Relaxed structures: F-43m GaAs(110) on P4mm BaTiO3(100)

3 cells of GaAs(110) on 4 of BaTiO3(100), with [1-10] along [010]; the film is strained by −0.5% and −4.7% in the plane and +2.1% along its normal. The learned potential PET-MAD placed the film on the substrate, for up to three pairs of terminations. DFT then relaxed up to 6 Å on each side of the interface, with the rest of the substrate held and the rest of the film rigid, and the same atoms of each slab alone.

The interface (36 As, 20 Ba, 36 Ga, 60 O and 20 Ti atoms), relaxed in r2SCAN+rVV10:
172
Lattice="3.9762 0 0 0 16.1516 0 0 0 57.6" pbc="T T F"
O 1.981 1.968 7.217
O 1.981 6.006 7.217
O 1.981 10.044 7.217
O 1.981 14.082 7.217
Ba 0.01 0.02 7.263
Ba 0.01 4.058 7.263
Ba 0.01 8.096 7.263
Ba 0.01 12.134 7.263
O 3.968 1.98 9.128
Ti 2.004 2.074 9.11
O 1.986 3.969 9.12
O 3.968 6.018 9.128
Ti 2.004 6.112 9.11
O 1.986 8.007 9.12
O 3.968 10.056 9.128
Ti 2.004 10.15 9.11
O 1.986 12.045 9.12
O 3.968 14.093 9.128
Ti 2.004 14.188 9.11
O 1.986 16.083 9.12
Ba 0.004 0.014 11.168
O 1.986 1.972 11.158
Ba 0.004 4.052 11.168
O 1.986 6.01 11.158
Ba 0.004 8.089 11.168
O 1.986 10.048 11.158
Ba 0.004 12.127 11.168
O 1.986 14.086 11.158
O 0 1.974 13.128
Ti 1.988 2.087 13.128
O 1.988 3.953 13.128
O 0 6.012 13.128
Ti 1.988 6.125 13.128
O 1.988 7.991 13.128
O 0 10.05 13.128
Ti 1.988 10.163 13.128
O 1.988 12.029 13.128
O 0 14.088 13.128
Ti 1.988 14.201 13.128
O 1.988 16.067 13.128
Ba 0 0.013 15.116
O 1.988 1.974 15.116
Ba 0 4.051 15.116
O 1.988 6.012 15.116
Ba 0 8.088 15.116
O 1.988 10.05 15.116
Ba 0 12.126 15.116
O 1.988 14.088 15.116
O 0 1.974 17.104
Ti 1.988 2.087 17.104
O 1.988 3.953 17.104
O 0 6.012 17.104
Ti 1.988 6.125 17.104
O 1.988 7.991 17.104
O 0 10.05 17.104
Ti 1.988 10.163 17.104
O 1.988 12.029 17.104
O 0 14.088 17.104
Ti 1.988 14.201 17.104
O 1.988 16.067 17.104
Ba 0 0.013 19.092
O 1.988 1.974 19.092
Ba 0 4.051 19.092
O 1.988 6.012 19.092
Ba 0 8.088 19.092
O 1.988 10.05 19.092
Ba 0 12.126 19.092
O 1.988 14.088 19.092
Ti 1.935 10.15 21.026
O 0.051 1.982 21.1
Ti 1.916 2.098 21.106
O 2.004 3.961 21.08
O 0.039 6.022 21.069
Ti 1.927 6.113 21.06
O 2.002 7.986 21.052
O 0.033 10.031 21.093
O 2.003 11.978 21.071
O 0.037 14.089 21.076
Ti 1.941 14.25 21.098
O 2.006 16.08 21.099
O 2.017 6.027 23.039
Ba 3.951 8.044 23.045
O 2.011 14.058 23.045
O 2.023 2.004 23.098
Ba 3.946 4.077 23.131
O 1.991 9.98 23.106
Ba 3.972 12.149 23.051
Ba 3.958 0.022 23.228
O 2.011 11.881 24.831
O 1.993 8.067 24.926
Ti 1.896 2.239 25.038
O 0.077 6.087 25.005
Ti 1.866 6.228 24.979
Ti 1.986 10.106 24.951
Ti 1.906 14.128 25.012
O 0.082 2.028 25.066
O 2.007 4.019 25.086
O 0.072 13.962 25.061
O 2.013 15.897 25.077
O 0.024 10.093 25.573
Ga 0.038 10.998 27.328
As 2.03 12.399 27.455
As 2.072 1.256 27.592
As 2.098 6.474 27.646
Ga 0.084 0.023 28.072
Ga 0.11 5.322 28.208
As 0.062 9.428 29.428
Ga 2.051 8.024 29.57
Ga 2.046 13.162 29.731
Ga 2.065 2.385 29.761
As 0.059 14.555 29.819
As 0.077 3.722 29.923
As 2.058 6.658 31.677
Ga 0.067 10.509 31.678
As 2.059 1.114 31.81
Ga 0.071 5.263 31.818
As 2.055 11.883 31.783
Ga 0.07 15.926 31.803
Ga 2.057 2.483 33.804
As 0.07 3.849 33.804
Ga 2.057 7.867 33.804
As 0.07 9.233 33.804
Ga 2.057 13.251 33.804
As 0.07 14.617 33.804
As 2.058 1.157 35.843
Ga 0.069 5.175 35.844
As 2.058 6.541 35.843
Ga 0.069 10.559 35.844
As 2.058 11.925 35.843
Ga 0.069 15.943 35.844
Ga 2.057 2.483 37.883
As 0.07 3.849 37.883
Ga 2.057 7.867 37.883
As 0.07 9.233 37.883
Ga 2.057 13.251 37.883
As 0.07 14.617 37.883
As 2.058 1.157 39.922
Ga 0.069 5.175 39.922
As 2.058 6.541 39.922
Ga 0.069 10.559 39.922
As 2.058 11.925 39.922
Ga 0.069 15.943 39.922
Ga 2.057 2.483 41.962
As 0.07 3.849 41.961
Ga 2.057 7.867 41.962
As 0.07 9.233 41.961
Ga 2.057 13.251 41.962
As 0.07 14.617 41.961
As 2.058 1.157 44.001
Ga 0.069 5.175 44.001
As 2.058 6.541 44.001
Ga 0.069 10.559 44.001
As 2.058 11.925 44.001
Ga 0.069 15.943 44.001
Ga 2.059 2.501 46.015
Ga 2.059 7.885 46.015
Ga 2.059 13.269 46.015
As 0.07 3.876 46.06
As 0.07 9.26 46.06
As 0.07 14.644 46.06
As 2.061 1.159 48.046
As 2.061 6.543 48.046
As 2.061 11.927 48.046
Ga 0.073 5.162 48.173
Ga 0.073 10.546 48.173
Ga 0.073 15.929 48.173
Ga 2.051 2.896 49.709
Ga 2.051 8.28 49.709
Ga 2.051 13.664 49.709
As 0.064 4.07 50.389
As 0.064 9.454 50.389
As 0.064 14.838 50.389

The strained slab of F-43m GaAs(110) alone (36 As and 36 Ga atoms), relaxed in r2SCAN+rVV10:
72
Lattice="3.9762 0 0 0 16.1516 0 0 0 36" pbc="T T F"
As 2.059 1.367 6.503
As 2.059 6.752 6.502
As 2.059 12.135 6.502
Ga 0.071 0.194 7.191
Ga 0.07 5.579 7.19
Ga 0.07 10.962 7.19
Ga 2.061 2.455 8.721
Ga 2.061 7.839 8.721
Ga 2.061 13.222 8.721
As 0.072 3.844 8.852
As 0.072 9.228 8.852
As 0.072 14.611 8.852
As 2.06 1.178 10.832
As 2.06 6.562 10.832
As 2.06 11.946 10.832
Ga 0.072 5.184 10.889
Ga 0.072 10.568 10.889
Ga 0.072 15.952 10.889
Ga 2.06 2.476 12.902
As 0.072 3.842 12.902
Ga 2.06 7.86 12.902
As 0.072 9.226 12.902
Ga 2.06 13.243 12.902
As 0.072 14.61 12.902
As 2.06 1.15 14.942
Ga 0.072 5.168 14.942
As 2.06 6.534 14.942
Ga 0.072 10.552 14.942
As 2.06 11.918 14.942
Ga 0.072 15.935 14.942
Ga 2.06 2.476 16.981
As 0.072 3.842 16.981
Ga 2.06 7.86 16.981
As 0.072 9.226 16.981
Ga 2.06 13.243 16.981
As 0.072 14.61 16.981
As 2.06 1.15 19.02
Ga 0.072 5.168 19.02
As 2.06 6.534 19.02
Ga 0.072 10.552 19.02
As 2.06 11.918 19.02
Ga 0.072 15.935 19.02
Ga 2.06 2.476 21.06
As 0.072 3.842 21.059
Ga 2.06 7.86 21.06
As 0.072 9.226 21.059
Ga 2.06 13.243 21.06
As 0.072 14.61 21.059
As 2.06 1.15 23.099
Ga 0.072 5.168 23.099
As 2.06 6.534 23.099
Ga 0.072 10.552 23.099
As 2.06 11.918 23.099
Ga 0.072 15.935 23.099
Ga 2.061 2.494 25.113
Ga 2.061 7.878 25.113
Ga 2.061 13.261 25.113
As 0.073 3.869 25.158
As 0.073 9.253 25.158
As 0.073 14.636 25.158
As 2.063 1.152 27.144
As 2.063 6.536 27.144
As 2.063 11.919 27.144
Ga 0.076 5.154 27.271
Ga 0.076 10.538 27.271
Ga 0.076 15.922 27.271
Ga 2.054 2.889 28.807
Ga 2.054 8.272 28.807
Ga 2.054 13.656 28.807
As 0.067 4.063 29.487
As 0.067 9.447 29.487
As 0.067 14.831 29.487

The interface (36 As, 20 Ba, 36 Ga, 60 O and 20 Ti atoms), relaxed in r2SCAN+rVV10:
172
Lattice="3.9762 0 0 0 16.1516 0 0 0 57.6" pbc="T T F"
O 0.096 1.929 6.742
O 0.096 5.967 6.742
O 0.096 10.005 6.742
O 0.096 14.043 6.742
O 2.035 3.887 6.764
O 2.035 7.925 6.764
O 2.035 11.963 6.764
O 2.035 16.001 6.764
Ti 1.912 2.096 6.874
Ti 1.912 6.134 6.874
Ti 1.912 10.172 6.874
Ti 1.912 14.21 6.874
Ba 3.957 0.009 8.675
Ba 3.957 4.047 8.675
Ba 3.957 8.084 8.675
Ba 3.957 12.122 8.675
O 2.011 1.966 8.754
O 2.011 6.004 8.754
O 2.011 10.042 8.754
O 2.011 14.08 8.754
O 0.048 1.962 10.742
O 2.007 3.935 10.744
O 0.048 6 10.742
O 2.007 7.973 10.744
O 0.048 10.038 10.742
O 2.007 12.011 10.744
O 0.048 14.076 10.742
O 2.007 16.049 10.744
Ti 1.919 2.101 10.759
Ti 1.919 6.139 10.759
Ti 1.919 10.177 10.759
Ti 1.919 14.215 10.759
Ba 0 0.013 12.727
O 1.988 1.974 12.727
Ba 0 4.051 12.727
O 1.988 6.012 12.727
Ba 0 8.088 12.727
O 1.988 10.05 12.727
Ba 0 12.126 12.727
O 1.988 14.088 12.727
O 0 1.974 14.715
Ti 1.988 2.087 14.715
O 1.988 3.953 14.715
O 0 6.012 14.715
Ti 1.988 6.125 14.715
O 1.988 7.991 14.715
O 0 10.05 14.715
Ti 1.988 10.163 14.715
O 1.988 12.029 14.715
O 0 14.088 14.715
Ti 1.988 14.201 14.715
O 1.988 16.067 14.715
Ba 0 0.013 16.704
O 1.988 1.974 16.704
Ba 0 4.051 16.704
O 1.988 6.012 16.704
Ba 0 8.088 16.704
O 1.988 10.05 16.704
Ba 0 12.126 16.704
O 1.988 14.088 16.704
O 0 1.974 18.692
Ti 1.988 2.087 18.692
O 1.988 3.953 18.692
O 0 6.012 18.692
Ti 1.988 6.125 18.692
O 1.988 7.991 18.692
O 0 10.05 18.692
Ti 1.988 10.163 18.692
O 1.988 12.029 18.692
O 0 14.088 18.692
Ti 1.988 14.201 18.692
O 1.988 16.067 18.692
Ba 3.974 0.004 20.658
O 1.99 1.969 20.651
Ba 3.974 4.043 20.652
O 1.99 6.013 20.655
Ba 3.974 8.092 20.66
O 1.989 10.056 20.665
Ba 3.974 12.127 20.666
O 1.991 14.087 20.66
O 0.007 1.98 22.678
Ti 1.974 2.062 22.707
O 1.99 3.969 22.676
O 0.006 6.021 22.671
Ti 1.975 6.101 22.702
O 1.99 8.01 22.692
O 0.005 10.066 22.696
Ti 1.978 10.152 22.728
O 1.991 12.053 22.709
O 0.009 14.1 22.7
Ti 1.972 14.187 22.729
O 1.991 16.088 22.692
Ba 3.969 4.048 24.543
Ba 3.969 0.033 24.587
O 1.993 1.966 24.588
O 1.992 5.992 24.592
Ba 3.97 8.066 24.551
O 1.992 10.059 24.623
Ba 3.971 12.131 24.597
O 1.995 14.107 24.616
As 0.022 3.127 27.912
As 0.023 8.573 27.946
As 0.022 13.939 27.85
Ga 2.01 4.337 28.542
Ga 2.011 9.773 28.535
Ga 2.01 15.106 28.531
Ga 0.022 2.058 30.125
Ga 0.022 7.455 30.13
Ga 0.022 12.876 30.095
As 2.01 0.665 30.22
As 2.01 6.063 30.215
As 2.01 11.483 30.217
As 0.022 3.353 32.213
As 0.022 8.747 32.216
As 0.022 14.127 32.213
Ga 2.01 4.733 32.259
Ga 2.01 10.128 32.253
Ga 2.01 15.499 32.267
As 2.011 0.689 34.279
Ga 0.022 2.055 34.279
As 2.011 6.073 34.279
Ga 0.022 7.439 34.279
As 2.011 11.457 34.279
Ga 0.022 12.823 34.279
As 0.023 3.381 36.319
Ga 2.01 4.747 36.319
As 0.023 8.765 36.319
Ga 2.01 10.131 36.319
As 0.023 14.149 36.319
Ga 2.01 15.515 36.319
As 2.011 0.689 38.358
Ga 0.022 2.055 38.358
As 2.011 6.073 38.358
Ga 0.022 7.439 38.358
As 2.011 11.457 38.358
Ga 0.022 12.823 38.358
As 0.023 3.381 40.397
Ga 2.01 4.747 40.397
As 0.023 8.765 40.397
Ga 2.01 10.131 40.397
As 0.023 14.149 40.397
Ga 2.01 15.515 40.397
As 2.011 0.689 42.437
Ga 0.022 2.055 42.437
As 2.011 6.073 42.437
Ga 0.022 7.439 42.437
As 2.011 11.457 42.437
Ga 0.022 12.823 42.437
As 0.023 3.381 44.476
Ga 2.01 4.747 44.476
As 0.023 8.765 44.476
Ga 2.01 10.131 44.476
As 0.023 14.149 44.476
Ga 2.01 15.515 44.476
As 2.012 0.662 46.535
Ga 0.024 2.037 46.49
As 2.012 6.046 46.535
Ga 0.024 7.421 46.49
As 2.012 11.43 46.535
Ga 0.024 12.805 46.49
As 0.026 3.379 48.521
As 0.026 8.763 48.521
As 0.026 14.147 48.521
Ga 2.014 4.76 48.648
Ga 2.014 10.144 48.648
Ga 2.014 15.528 48.648
Ga 0.016 1.642 50.184
Ga 0.016 7.026 50.184
Ga 0.016 12.41 50.184
As 2.005 0.468 50.864
As 2.005 5.852 50.864
As 2.005 11.236 50.864
